Relaxed crystal structures

SrFe2O4 (Ima2), relaxed in r2SCAN+U:
{"group": "Ima2", "cell": {"a": 7.948, "b": 9.159, "c": 5.495}, "sites": [["Sr", "4b", 0.25, 0.0219, 0], ["Fe", "8c", 0.0215, 0.3293, 0.012], ["O", "4b", 0.25, 0.308, 0.069], ["O", "4a", 0, 0, 0.3264], ["O", "8c", 0.9499, 0.1651, 0.8369]]}

BaFe2O4 (Imm2), relaxed in r2SCAN+U:
{"group": "Imm2", "cell": {"a": 8.658, "b": 9.517, "c": 5.375}, "sites": [["Ba", "2a", 0, 0, 0.98], ["Ba", "2b", 0, 0.5, 0.5192], ["Fe", "8e", 0.2097, 0.3348, 1.0044], ["O", "4d", 0, 0.3349, 0.9388], ["O", "4c", 0.2038, 0, 0.3731], ["O", "8e", 0.2687, 0.1675, 0.8504]]}

BaFe2O4 (P-62m), relaxed in r2SCAN+U:
{"group": "P-62m", "cell": {"a": 5.483, "c": 8.511}, "sites": [["Ba", "1a", 0, 0, 0], ["Ba", "1b", 0, 0, 0.5], ["Fe", "4h", "1/3", "2/3", 0.2834], ["O", "2d", "1/3", "2/3", 0.5], ["O", "6i", 0.3445, 0, 0.223]]}
